Relaxed point defects in Dy2O3 (Ia-3)

Each is one defect in a periodic cell, named by the atoms that it adds and removes. Nearby atoms may have rearranged, and its site needn't be the most stable one. Unless it was free, the lattice is the bulk crystal's, which may come from another functional.

Nb in place of one Dy atom (Dy31NbO48, atomic moments summing to 1.8 μB), loosely relaxed in r2SCAN:
80
Lattice="0 0 -10.5978 0 10.5978 0 10.5978 0 0" pbc="T T T"
Dy 7.949 2.303 -10.593
Dy 2.633 2.98 -10.583
O 3.815 1.375 -9.559
O 6.795 3.931 -9.551
O 1.496 6.677 -9.558
O 9.141 9.266 -9.601
O 9.558 1.466 -9.259
O 1.039 3.816 -9.224
O 6.347 6.807 -9.234
O 4.238 9.107 -9.228
O 1.353 9.59 -9.172
O 6.677 1.043 -9.104
O 3.921 4.252 -9.102
O 9.228 6.369 -9.108
Dy 5.303 2.653 -8.292
Dy 0.011 7.97 -8.323
Dy 2.978 0.014 -7.964
Dy 7.609 5.31 -7.954
Dy 8.315 10.596 -7.965
Dy 2.304 5.303 -7.946
Dy 0.004 2.632 -7.628
Dy 5.293 7.953 -7.61
O 1.372 1.041 -6.787
O 9.229 4.251 -6.807
O 3.924 6.347 -6.795
O 6.674 9.556 -6.805
O 4.248 1.497 -6.676
O 6.347 3.807 -6.674
O 1.041 6.803 -6.68
O 9.559 9.102 -6.688
O 9.105 1.372 -6.358
O 1.49 3.919 -6.351
O 3.791 9.23 -6.35
O 6.791 6.674 -6.347
Dy 5.297 -0.001 -5.301
Dy 10.596 0 -5.301
Dy 2.646 2.303 -5.294
Dy 7.953 2.99 -5.306
Dy 5.297 5.298 -5.302
Dy 10.596 5.299 -5.302
Dy 2.643 7.607 -5.296
Dy 7.95 8.294 -5.309
O 6.803 1.367 -4.254
O 3.804 3.923 -4.255
O 9.104 6.678 -4.252
O 1.49 9.225 -4.246
O 1.037 1.495 -3.913
O 9.555 3.795 -3.923
O 4.249 6.789 -3.928
O 6.347 9.1 -3.927
O 3.921 1.042 -3.797
O 6.671 4.252 -3.809
O 1.366 6.345 -3.797
O 9.223 9.555 -3.814
Dy 5.303 2.644 -2.994
Dy 10.593 7.964 -2.974
Dy 8.292 5.293 -2.655
Dy 2.986 5.289 -2.648
Dy 2.28 10.596 -2.638
Dy 7.618 10.586 -2.64
Dy 10.582 2.627 -2.281
Dy 5.292 7.945 -2.311
O 1.368 4.227 -1.495
O 6.674 6.346 -1.501
O 3.919 9.556 -1.498
O 9.241 1.009 -1.433
O 6.355 1.49 -1.375
O 4.247 3.789 -1.369
O 9.554 6.782 -1.378
O 1.039 9.129 -1.345
O 3.802 6.666 -1.051
O 1.454 1.331 -1
O 9.099 3.922 -1.043
O 6.782 9.222 -1.046
Nb 0 0.001 -0.002
Dy 5.298 -0.001 -0.002
Dy -0.001 5.299 -0.003
Dy 5.298 5.298 -0.003
Dy 7.962 7.619 -0.018
Dy 2.646 8.293 -0.012

Nb in place of one Dy atom (Dy31NbO48, charge -2, atomic moments summing to 1.7 μB), loosely relaxed in r2SCAN:
80
Lattice="0 0 -10.5978 0 10.5978 0 10.5978 0 0" pbc="T T T"
Dy 5.282 5.317 -10.591
Dy 10.588 5.33 -10.588
Dy 7.97 7.617 -10.569
Dy 2.665 8.34 -10.559
Dy 5.274 0.007 -10.542
O 3.942 1.522 -9.797
O 6.767 3.925 -9.56
O 1.497 6.706 -9.564
O 9.139 9.241 -9.557
O 9.535 1.524 -9.25
O 1.026 3.827 -9.245
O 6.341 6.807 -9.224
O 1.398 9.696 -9.164
O 6.687 1.042 -9.089
O 3.904 4.283 -9.108
O 9.221 6.334 -9.093
O 4.216 9.129 -9.137
Dy 5.225 2.585 -8.318
Dy 0.132 8.056 -8.216
Dy 2.276 5.298 -7.953
Dy 7.594 5.295 -7.951
Dy 8.307 0.002 -7.948
Dy 10.584 2.661 -7.63
Dy 5.292 7.966 -7.578
Nb 2.735 10.213 -7.604
O 1.372 1.126 -6.92
O 9.195 4.247 -6.788
O 3.898 6.328 -6.81
O 6.704 9.559 -6.802
O 4.21 1.392 -6.704
O 6.313 3.778 -6.675
O 0.938 6.655 -6.689
O 9.485 9.075 -6.682
O 9.126 1.358 -6.36
O 1.488 3.906 -6.342
O 6.787 6.659 -6.338
O 4.006 9.138 -6.15
Dy 2.535 7.683 -5.433
Dy 0.162 10.473 -5.433
Dy 5.344 0.025 -5.316
Dy 2.661 2.273 -5.348
Dy 7.943 2.974 -5.319
Dy 5.265 5.311 -5.308
Dy 10.586 5.264 -5.283
Dy 7.953 8.284 -5.29
O 3.789 3.917 -4.274
O 6.823 1.389 -4.23
O 9.089 6.653 -4.237
O 1.515 9.195 -4.122
O 1.069 1.468 -3.974
O 9.515 3.776 -3.923
O 4.267 6.795 -3.928
O 6.376 9.114 -3.913
O 3.952 1.052 -3.797
O 6.658 4.259 -3.808
O 1.35 6.345 -3.829
O 9.255 9.533 -3.823
Dy 5.297 2.655 -2.981
Dy 0.003 7.952 -2.974
Dy 2.991 5.343 -2.689
Dy 7.632 10.59 -2.653
Dy 2.327 0.009 -2.637
Dy 8.273 5.296 -2.647
Dy 0.007 2.645 -2.344
Dy 5.298 7.958 -2.319
O 9.229 1.068 -1.511
O 1.351 4.286 -1.541
O 6.668 6.348 -1.488
O 3.939 9.553 -1.474
O 6.36 1.49 -1.38
O 4.255 3.863 -1.408
O 9.536 6.798 -1.365
O 1.038 9.11 -1.339
O 1.482 1.407 -1.083
O 9.101 3.931 -1.049
O 3.797 6.701 -1.038
O 6.819 9.222 -1.046
Dy 0.005 0.037 -0.013
Dy 7.931 2.317 -0.007
Dy 2.653 3.022 -0.032

Nb in place of one Dy atom (Dy31NbO48, charge -1, atomic moments summing to 2.6 μB), relaxed in r2SCAN:
80
Lattice="0 0 -10.5978 0 10.5978 0 10.5978 0 0" pbc="T T T"
Nb 0.043 0.043 -10.558
Dy 2.621 2.969 -10.593
O 3.819 1.378 -9.559
O 6.789 3.925 -9.559
O 1.492 6.662 -9.565
O 9.097 9.222 -9.532
O 9.488 1.536 -9.203
O 1.039 3.821 -9.222
O 6.344 6.8 -9.23
O 4.261 9.109 -9.228
O 6.661 1.034 -9.107
O 3.924 4.254 -9.098
O 9.217 6.335 -9.113
O 1.396 9.49 -9.064
Dy 5.301 2.646 -8.3
Dy 10.59 7.964 -8.312
Dy 2.969 0.008 -7.978
Dy 8.309 0.003 -7.976
Dy 2.299 5.302 -7.953
Dy 7.606 5.296 -7.959
Dy 0.007 2.622 -7.63
Dy 5.296 7.958 -7.612
O 1.378 1.04 -6.779
O 9.228 4.251 -6.802
O 3.926 6.347 -6.798
O 6.67 9.554 -6.798
O 4.254 1.501 -6.674
O 6.346 3.801 -6.673
O 1.041 6.791 -6.674
O 9.553 9.099 -6.671
O 9.109 1.371 -6.337
O 1.5 3.925 -6.345
O 6.792 6.669 -6.348
O 3.797 9.229 -6.349
Dy 5.297 0 -5.304
Dy 2.646 2.3 -5.298
Dy 7.957 2.988 -5.303
Dy -0.001 5.295 -5.302
Dy 5.296 5.297 -5.304
Dy 2.641 7.607 -5.303
Dy 7.948 8.294 -5.306
Dy 10.596 10.595 -5.303
O 6.799 1.37 -4.255
O 3.801 3.927 -4.253
O 9.099 6.671 -4.256
O 1.484 9.217 -4.267
O 1.035 1.493 -3.938
O 9.553 3.802 -3.928
O 4.252 6.793 -3.931
O 6.343 9.099 -3.929
O 3.925 1.042 -3.808
O 6.668 4.253 -3.807
O 1.369 6.345 -3.8
O 9.22 9.549 -3.814
Dy 5.296 2.641 -2.993
Dy 10.597 7.968 -2.972
Dy 8.293 5.294 -2.65
Dy 7.627 0 -2.632
Dy 2.987 5.298 -2.641
Dy 2.287 10.59 -2.638
Dy 0.002 2.624 -2.29
Dy 5.293 7.95 -2.306
O 9.22 1.068 -1.503
O 1.37 4.262 -1.491
O 6.67 6.344 -1.501
O 3.928 9.555 -1.501
O 6.334 1.486 -1.382
O 4.249 3.797 -1.371
O 9.547 6.787 -1.379
O 1.067 9.097 -1.379
O 1.536 1.396 -1.114
O 6.785 9.221 -1.051
O 9.098 3.929 -1.045
O 3.802 6.672 -1.045
Dy 5.296 0 -0.006
Dy 7.962 2.288 -0.009
Dy 5.294 5.298 -0.002
Dy 10.594 5.297 -0.003
Dy 7.967 7.628 -0.002
Dy 2.623 8.31 0

Nb in place of one Dy atom (Dy31NbO48, charge +1, atomic moments summing to 0.9 μB), loosely relaxed in r2SCAN:
80
Lattice="0 0 -10.5978 0 10.5978 0 10.5978 0 0" pbc="T T T"
Dy 0.016 0.024 -10.591
O 9.143 9.234 -9.552
O 6.789 3.928 -9.548
O 1.496 6.691 -9.549
O 3.628 1.274 -9.405
O 9.547 1.5 -9.224
O 1.033 3.82 -9.231
O 6.327 6.81 -9.229
O 4.241 9.156 -9.198
O 6.651 1.049 -9.106
O 3.921 4.22 -9.104
O 9.225 6.362 -9.094
O 1.487 9.613 -9.029
Dy 5.3 2.65 -8.27
Dy 0.015 7.953 -8.286
Nb 3.009 0 -7.95
Dy 2.308 5.299 -7.952
Dy 7.61 5.299 -7.951
Dy 8.295 0 -7.95
Dy 0.015 2.645 -7.616
Dy 5.299 7.947 -7.632
O 1.487 0.986 -6.872
O 9.225 4.237 -6.808
O 3.92 6.376 -6.797
O 6.65 9.547 -6.797
O 4.241 1.441 -6.704
O 6.329 3.787 -6.673
O 1.034 6.779 -6.672
O 9.549 9.099 -6.677
O 3.627 9.323 -6.496
O 1.496 3.908 -6.355
O 6.789 6.67 -6.354
O 9.143 1.364 -6.348
Dy 5.31 0.011 -5.302
Dy 2.663 2.301 -5.305
Dy 7.958 2.986 -5.303
Dy 5.302 5.309 -5.297
Dy 10.589 5.288 -5.3
Dy 2.614 7.595 -5.301
Dy 7.948 8.281 -5.301
Dy 0.016 10.574 -5.309
O 6.783 1.359 -4.28
O 3.805 3.924 -4.261
O 9.106 6.672 -4.253
O 1.505 9.218 -4.245
O 1.05 1.492 -3.956
O 9.549 3.799 -3.931
O 4.244 6.81 -3.938
O 6.338 9.106 -3.931
O 3.932 1.039 -3.819
O 6.673 4.251 -3.813
O 1.376 6.344 -3.817
O 9.238 9.56 -3.817
Dy 5.3 2.655 -2.996
Dy 10.595 7.945 -2.982
Dy 2.313 0 -2.652
Dy 7.61 0.001 -2.652
Dy 2.993 5.3 -2.651
Dy 8.287 5.299 -2.651
Dy 10.594 2.652 -2.321
Dy 5.299 7.944 -2.308
O 9.238 1.036 -1.485
O 1.376 4.253 -1.488
O 6.672 6.348 -1.492
O 3.932 9.56 -1.485
O 6.337 1.492 -1.373
O 4.243 3.788 -1.367
O 9.547 6.8 -1.372
O 1.05 9.106 -1.346
O 1.505 1.38 -1.059
O 9.106 3.926 -1.048
O 3.806 6.675 -1.041
O 6.783 9.239 -1.025
Dy 7.947 2.316 -0.003
Dy 2.614 3.003 -0.001
Dy 5.302 5.289 -0.007
Dy 10.589 5.311 -0.005
Dy 7.957 7.612 0
Dy 2.663 8.298 0.001
Dy 5.31 10.587 -0.001

Nb in place of one Dy atom (Dy63NbO96, charge +2), relaxed in r2SCAN:
160
Lattice="-10.5978 -10.5978 0 -10.5978 0 -10.5978 0 -10.5978 -10.5978" pbc="T T T"
O -11.956 -11.873 -20.352
O -14.844 -14.388 -19.833
O -17.28 -16.945 -19.703
Dy -13.587 -15.886 -18.544
Dy -12.892 -10.616 -18.537
Dy -15.904 -13.248 -18.206
Dy -10.554 -7.936 -18.192
O -17.274 -14.847 -17.388
O -14.51 -11.633 -17.411
O -9.221 -9.561 -17.386
O -16.945 -19.703 -17.28
O -14.847 -17.388 -17.274
O -11.648 -12.093 -17.325
O -12.102 -9.229 -17.013
O -19.704 -17.28 -16.944
O -14.407 -14.521 -16.947
Dy -13.248 -18.206 -15.903
Dy -15.897 -15.897 -15.897
Dy -18.544 -13.587 -15.886
Dy -13.251 -12.912 -15.901
Dy -10.595 -10.601 -15.89
Dy -7.939 -8.291 -15.88
O -12.102 -14.533 -14.854
O -9.113 -11.969 -14.858
O -14.397 -9.229 -14.856
O -14.388 -19.833 -14.844
O -17.388 -17.274 -14.847
O -11.633 -17.411 -14.51
O -16.947 -14.407 -14.521
O -14.854 -12.102 -14.533
O -9.56 -9.107 -14.53
O -11.643 -6.799 -14.53
O -14.521 -16.948 -14.407
O -9.229 -14.857 -14.397
O -19.834 -14.844 -14.388
O -11.974 -11.646 -14.421
O -6.665 -9.553 -14.397
Dy -15.886 -18.544 -13.587
Dy -10.601 -13.25 -13.589
Dy -12.913 -15.9 -13.251
Dy -3.003 -10.641 -13.259
Dy -12.905 -5.315 -13.256
Dy -18.206 -15.903 -13.248
Dy -13.589 -10.601 -13.25
Dy -8.293 -10.599 -13.245
Dy -10.616 -18.537 -12.892
Dy -15.9 -13.251 -12.912
Dy -5.315 -13.256 -12.904
Dy -10.597 -7.951 -12.902
O -9.229 -17.013 -12.102
O -14.534 -14.855 -12.102
O -17.324 -11.648 -12.093
O -6.666 -11.635 -12.089
O -11.972 -9.554 -12.096
O -9.227 -6.338 -12.083
O -11.873 -20.353 -11.956
O -11.646 -14.421 -11.974
O -9.554 -12.097 -11.972
O -14.858 -9.113 -11.969
O -4.183 -9.093 -11.967
O -6.339 -6.799 -11.966
O -11.634 -3.81 -11.974
O -20.352 -11.956 -11.873
O -12.093 -17.325 -11.648
O -17.411 -14.51 -11.633
O -6.799 -14.53 -11.643
O -14.421 -11.974 -11.646
O -3.81 -11.974 -11.634
O -9.099 -9.224 -11.642
O -12.089 -6.666 -11.635
Dy -7.936 -18.192 -10.554
Dy -10.6 -15.89 -10.595
Dy -13.25 -13.59 -10.601
Dy -18.537 -12.892 -10.616
Dy -7.951 -12.902 -10.596
Dy -15.89 -10.595 -10.6
Dy -10.598 -10.598 -10.598
Dy -5.306 -10.6 -10.595
Dy -13.245 -8.293 -10.599
Dy -2.659 -8.304 -10.58
Dy -7.946 -7.606 -10.595
Dy -10.595 -5.306 -10.6
Dy -5.299 -5.299 -10.598
Dy -13.259 -3.003 -10.641
O -9.106 -14.53 -9.56
O -12.097 -11.972 -9.554
O -17.385 -9.221 -9.562
O -14.396 -6.665 -9.553
O -3.784 -6.686 -9.562
O -6.774 -9.222 -9.549
O -9.102 -3.871 -9.547
O -0.842 -9.24 -9.323
O -9.561 -17.385 -9.221
O -14.857 -14.397 -9.229
O -17.013 -12.102 -9.229
O -6.337 -12.083 -9.227
O -11.642 -9.099 -9.224
O -9.549 -6.774 -9.222
O -9.323 -0.843 -9.24
O -11.969 -14.858 -9.113
O -9.224 -11.642 -9.099
O -14.53 -9.56 -9.106
O -3.871 -9.547 -9.102
O -6.662 -6.341 -9.094
O -11.967 -4.183 -9.093
Dy -10.599 -13.245 -8.293
Dy -15.88 -7.939 -8.291
Dy -5.295 -7.945 -8.283
Dy -10.58 -2.658 -8.304
Dy -12.902 -10.596 -7.951
Dy -8.291 -15.881 -7.939
Dy -18.192 -10.554 -7.937
Dy -7.606 -10.594 -7.945
Dy -8.283 -5.295 -7.945
Dy -2.989 -5.292 -7.947
Dy -10.594 -7.945 -7.606
Dy -5.309 -2.651 -7.609
O -14.53 -11.643 -6.799
O -9.222 -9.549 -6.774
O -1.362 -6.351 -6.807
O -11.966 -6.338 -6.799
O -6.675 -4.248 -6.788
O -9.553 -14.397 -6.665
O -11.635 -12.089 -6.665
O -6.341 -9.094 -6.662
O -4.248 -6.788 -6.675
O -9.561 -3.784 -6.686
O -6.807 -1.362 -6.352
O -6.799 -11.966 -6.339
O -12.083 -9.227 -6.337
O -9.094 -6.662 -6.341
O -3.807 -3.922 -6.348
Dy -13.256 -12.905 -5.315
Dy -10.6 -10.595 -5.306
Dy -5.299 -10.597 -5.298
Dy -7.945 -8.283 -5.294
Dy -2.652 -7.609 -5.309
Dy -10.597 -5.298 -5.299
Dy -5.298 -5.298 -5.298
Dy 0 -5.299 -5.298
Dy -7.947 -2.989 -5.292
Dy -5.298 0.001 -5.299
O -1.492 -3.915 -4.25
O -9.093 -11.967 -4.183
O -6.789 -6.675 -4.248
O -9.547 -9.103 -3.87
O -6.348 -3.807 -3.922
O -4.251 -1.492 -3.916
O -11.974 -11.634 -3.81
O -6.686 -9.562 -3.784
O -3.922 -6.348 -3.807
Dy -10.641 -13.259 -3.003
Dy -5.292 -7.947 -2.989
Dy -8.304 -10.58 -2.658
Dy -7.609 -5.309 -2.651
O -3.916 -4.25 -1.492
O -6.352 -6.807 -1.362
O -9.24 -9.323 -0.842
Dy -5.298 -5.298 0
Nb 0 0.001 0.001

Nb in place of one Dy atom (Dy31NbO48, charge +2), loosely relaxed in HSE06:
80
Lattice="0 0 -10.5978 0 10.5978 0 10.5978 0 0" pbc="T T T"
Dy 7.937 2.284 -10.59
Dy 2.662 3.006 -10.551
O 9.248 9.327 -9.761
O 3.835 1.384 -9.558
O 6.811 3.91 -9.563
O 1.483 6.728 -9.555
O 9.758 1.35 -9.332
O 1.266 9.758 -9.253
O 1.042 3.837 -9.216
O 6.35 6.802 -9.239
O 4.186 9.111 -9.229
O 6.728 1.045 -9.115
O 3.917 4.25 -9.109
O 9.225 6.411 -9.113
Dy 5.317 2.661 -8.293
Dy 0.011 7.939 -8.314
Dy 3.004 0.049 -7.938
Dy 2.307 5.319 -7.939
Dy 7.605 5.313 -7.948
Dy 8.314 10.585 -7.941
Dy 0.05 2.662 -7.593
Dy 5.283 7.945 -7.609
O 1.383 1.042 -6.764
O 9.236 4.245 -6.805
O 3.914 6.357 -6.783
O 6.687 9.56 -6.815
O 4.249 1.491 -6.682
O 6.355 3.816 -6.686
O 1.036 6.812 -6.689
O 9.551 9.111 -6.729
O 9.108 1.371 -6.413
O 1.491 3.919 -6.351
O 6.78 6.682 -6.36
O 3.794 9.236 -6.355
Dy 5.298 -0.001 -5.302
Dy 2.659 2.307 -5.282
Dy 7.943 2.992 -5.316
Dy 5.298 5.299 -5.301
Dy 10.597 5.299 -5.302
Dy 2.651 7.607 -5.288
Dy 7.935 8.288 -5.32
Dy 10.596 10.597 -5.303
O 9.105 6.678 -4.252
O 6.801 1.361 -4.249
O 3.816 3.914 -4.244
O 1.487 9.226 -4.188
O 1.044 1.484 -3.871
O 9.56 3.786 -3.912
O 4.239 6.781 -3.918
O 6.346 9.105 -3.923
O 3.91 1.037 -3.79
O 6.681 4.24 -3.819
O 1.361 6.352 -3.797
O 9.213 9.554 -3.837
Dy 5.312 2.652 -2.993
Dy 10.548 7.934 -3.009
Dy 2.285 0.012 -2.662
Dy 2.991 5.283 -2.656
Dy 8.287 5.28 -2.664
Dy 7.588 10.548 -2.667
Dy 10.585 2.66 -2.286
Dy 5.279 7.936 -2.311
O 1.37 4.187 -1.49
O 6.676 6.347 -1.494
O 3.869 9.552 -1.488
O 9.327 0.836 -1.352
O 6.41 1.488 -1.374
O 4.244 3.795 -1.363
O 9.553 6.763 -1.386
O 0.84 9.25 -1.27
O 9.111 3.87 -1.049
O 3.784 6.687 -1.04
O 6.762 9.213 -1.046
O 1.347 1.266 -0.839
Dy 7.932 7.589 -0.051
Dy 5.298 0 -0.004
Nb 10.596 0.006 0.001
Dy 5.298 5.299 -0.003
Dy 10.595 5.298 -0.002
Dy 2.659 8.312 -0.015

Nb in place of one Dy atom (Dy31NbO48, charge +1, atomic moments summing to 0.9 μB), relaxed in HSE06:
80
Lattice="0 0 -10.5978 0 10.5978 0 10.5978 0 0" pbc="T T T"
Dy 7.949 2.285 -10.59
Dy 2.645 2.997 -10.573
O 9.202 9.303 -9.665
O 3.818 1.382 -9.559
O 6.801 3.92 -9.558
O 1.483 6.707 -9.557
O 9.658 1.395 -9.303
O 1.038 3.826 -9.221
O 6.346 6.806 -9.234
O 4.203 9.114 -9.228
O 1.29 9.67 -9.213
O 6.699 1.047 -9.112
O 3.912 4.25 -9.109
O 9.22 6.394 -9.112
Dy 5.307 2.658 -8.299
Dy 0.006 7.957 -8.32
Dy 2.99 0.032 -7.952
Dy 7.6 5.313 -7.952
Dy 8.313 10.59 -7.957
Dy 2.3 5.316 -7.945
Dy 0.023 2.651 -7.607
Dy 5.282 7.952 -7.608
O 1.375 1.046 -6.779
O 9.227 4.251 -6.806
O 3.914 6.354 -6.786
O 6.677 9.558 -6.808
O 4.242 1.494 -6.684
O 6.346 3.816 -6.683
O 1.037 6.807 -6.684
O 9.549 9.112 -6.706
O 9.106 1.377 -6.393
O 1.487 3.92 -6.354
O 6.781 6.683 -6.354
O 3.791 9.234 -6.353
Dy 5.295 0.003 -5.302
Dy 10.593 0.003 -5.303
Dy 2.65 2.306 -5.289
Dy 7.946 2.997 -5.314
Dy 5.296 5.303 -5.302
Dy 10.594 5.302 -5.301
Dy 2.643 7.608 -5.291
Dy 7.939 8.297 -5.313
O 6.799 1.371 -4.251
O 3.81 3.921 -4.25
O 9.103 6.684 -4.249
O 1.483 9.228 -4.21
O 1.039 1.491 -3.898
O 9.551 3.796 -3.92
O 4.242 6.788 -3.921
O 6.346 9.11 -3.92
O 3.913 1.046 -3.796
O 6.675 4.249 -3.816
O 1.363 6.354 -3.797
O 9.215 9.56 -3.825
Dy 5.306 2.651 -2.996
Dy 10.565 7.953 -2.997
Dy 2.989 5.289 -2.652
Dy 8.29 5.29 -2.658
Dy 7.599 10.572 -2.651
Dy 2.277 0.015 -2.647
Dy 10.585 2.648 -2.284
Dy 5.283 7.946 -2.306
O 1.369 4.211 -1.489
O 6.676 6.353 -1.493
O 3.89 9.557 -1.492
O 9.296 0.939 -1.393
O 6.387 1.491 -1.376
O 4.244 3.798 -1.37
O 9.552 6.779 -1.382
O 0.932 9.211 -1.301
O 9.105 3.897 -1.047
O 3.788 6.685 -1.046
O 6.772 9.222 -1.045
O 1.385 1.302 -0.938
Dy 5.295 0.004 -0.004
Nb 10.594 0.005 -0.003
Dy 5.294 5.302 -0.003
Dy 10.592 5.302 -0.002
Dy 7.946 7.607 -0.031
Dy 2.64 8.32 -0.013

Nb in place of one Dy atom (Dy31NbO48, atomic moments summing to 1.7 μB), loosely relaxed in HSE06:
80
Lattice="0 0 -10.5978 0 10.5978 0 10.5978 0 0" pbc="T T T"
Dy 7.956 2.284 -10.587
Dy 2.636 2.978 -10.585
O 3.816 1.377 -9.556
O 6.792 3.924 -9.552
O 1.49 6.686 -9.559
O 9.149 9.271 -9.606
O 9.56 1.471 -9.247
O 1.044 3.82 -9.225
O 6.351 6.8 -9.231
O 4.235 9.112 -9.223
O 1.344 9.597 -9.173
O 6.672 1.046 -9.107
O 3.916 4.25 -9.11
O 9.221 6.372 -9.114
Dy 5.299 2.651 -8.297
Dy 0.008 7.967 -8.324
Dy 2.981 0.015 -7.967
Dy 8.312 0.005 -7.973
Dy 7.603 5.306 -7.953
Dy 2.296 5.305 -7.949
Dy 0.012 2.638 -7.621
Dy 5.294 7.954 -7.607
O 1.375 1.042 -6.782
O 9.226 4.248 -6.8
O 3.921 6.348 -6.791
O 6.678 9.554 -6.8
O 4.244 1.491 -6.678
O 6.345 3.81 -6.678
O 1.043 6.8 -6.682
O 9.554 9.113 -6.697
O 9.112 1.376 -6.363
O 6.788 6.677 -6.35
O 3.797 9.229 -6.355
O 1.491 3.921 -6.349
Dy 5.299 0 -5.302
Dy 2.644 2.299 -5.292
Dy 7.949 2.993 -5.308
Dy -0.001 5.298 -5.3
Dy 5.299 5.299 -5.3
Dy 2.645 7.605 -5.297
Dy 7.95 8.298 -5.309
Dy 0 10.596 -5.303
O 3.809 3.92 -4.254
O 9.104 6.675 -4.256
O 6.799 1.369 -4.246
O 1.485 9.221 -4.239
O 1.04 1.483 -3.906
O 9.551 3.796 -3.92
O 4.248 6.788 -3.924
O 6.35 9.106 -3.926
O 3.918 1.041 -3.805
O 6.675 4.247 -3.81
O 1.37 6.351 -3.8
O 9.22 9.557 -3.822
Dy 5.298 2.642 -2.995
Dy 10.58 7.961 -2.983
Dy 2.993 5.289 -2.651
Dy 8.298 5.295 -2.655
Dy 2.284 10.594 -2.629
Dy 7.614 10.579 -2.635
Dy 10.59 2.631 -2.279
Dy 5.299 7.945 -2.306
O 1.374 4.227 -1.487
O 6.679 6.345 -1.492
O 3.923 9.549 -1.496
O 9.25 1.003 -1.433
O 6.362 1.487 -1.38
O 4.245 3.798 -1.371
O 9.552 6.776 -1.378
O 1.038 9.124 -1.358
O 3.802 6.674 -1.052
O 1.445 1.325 -0.994
O 9.104 3.911 -1.046
O 6.779 9.22 -1.046
Dy 5.297 0.001 -0.004
Nb 10.597 0 -0.003
Dy 5.297 5.3 -0.002
Dy 10.595 5.298 -0.002
Dy 7.96 7.619 -0.02
Dy 2.641 8.314 -0.013

Nb in place of one Dy atom (Dy31NbO48, charge -1, atomic moments summing to 2.5 μB), relaxed in HSE06:
80
Lattice="0 0 -10.5978 0 10.5978 0 10.5978 0 0" pbc="T T T"
Nb 0.024 0.025 -10.575
Dy 2.623 2.971 -10.594
O 3.82 1.379 -9.557
O 6.785 3.922 -9.556
O 1.487 6.664 -9.564
O 9.091 9.21 -9.52
O 9.49 1.526 -9.201
O 1.042 3.82 -9.221
O 6.349 6.795 -9.225
O 4.262 9.114 -9.224
O 6.662 1.036 -9.112
O 3.923 4.253 -9.104
O 9.215 6.337 -9.116
O 1.398 9.492 -9.075
Dy 5.299 2.644 -8.305
Dy 10.594 7.97 -8.316
Dy 2.97 0.005 -7.977
Dy 8.313 0.002 -7.977
Dy 2.295 5.301 -7.956
Dy 7.602 5.295 -7.958
Dy 0.004 2.623 -7.629
Dy 5.298 7.957 -7.606
O 1.378 1.043 -6.78
O 9.224 4.249 -6.795
O 3.924 6.346 -6.794
O 6.675 9.552 -6.792
O 4.251 1.496 -6.677
O 6.345 3.806 -6.675
O 1.043 6.786 -6.678
O 9.551 9.104 -6.671
O 3.804 9.225 -6.351
O 9.113 1.376 -6.338
O 1.495 3.923 -6.348
O 6.791 6.672 -6.349
Dy 5.299 0.001 -5.304
Dy 2.643 2.295 -5.3
Dy 7.956 2.994 -5.301
Dy 0 5.296 -5.3
Dy 5.298 5.299 -5.3
Dy 2.64 7.603 -5.306
Dy 7.95 8.3 -5.301
Dy 0 10.594 -5.304
O 6.794 1.374 -4.25
O 3.805 3.924 -4.254
O 9.104 6.673 -4.257
O 1.484 9.216 -4.262
O 1.035 1.488 -3.937
O 9.551 3.808 -3.924
O 4.25 6.792 -3.927
O 6.342 9.105 -3.927
O 3.921 1.044 -3.815
O 6.671 4.251 -3.808
O 1.374 6.35 -3.805
O 9.219 9.55 -3.817
Dy 5.293 2.641 -2.997
Dy 10.593 7.969 -2.978
Dy 2.993 5.298 -2.643
Dy 8.299 5.299 -2.649
Dy 2.283 10.596 -2.629
Dy 7.621 10.594 -2.631
Dy 0.002 2.623 -2.286
Dy 5.299 7.95 -2.299
O 9.21 1.08 -1.509
O 1.375 4.263 -1.485
O 6.672 6.343 -1.495
O 3.928 9.552 -1.497
O 6.336 1.484 -1.385
O 4.248 3.805 -1.374
O 9.549 6.783 -1.38
O 1.079 9.091 -1.39
O 1.525 1.4 -1.108
O 9.103 3.929 -1.048
O 3.807 6.675 -1.049
O 6.782 9.22 -1.05
Dy 5.295 0 -0.006
Dy 7.969 2.284 -0.006
Dy 5.295 5.3 -0.001
Dy 10.593 5.296 -0.002
Dy 7.967 7.622 -0.006
Dy 2.622 8.315 0.001
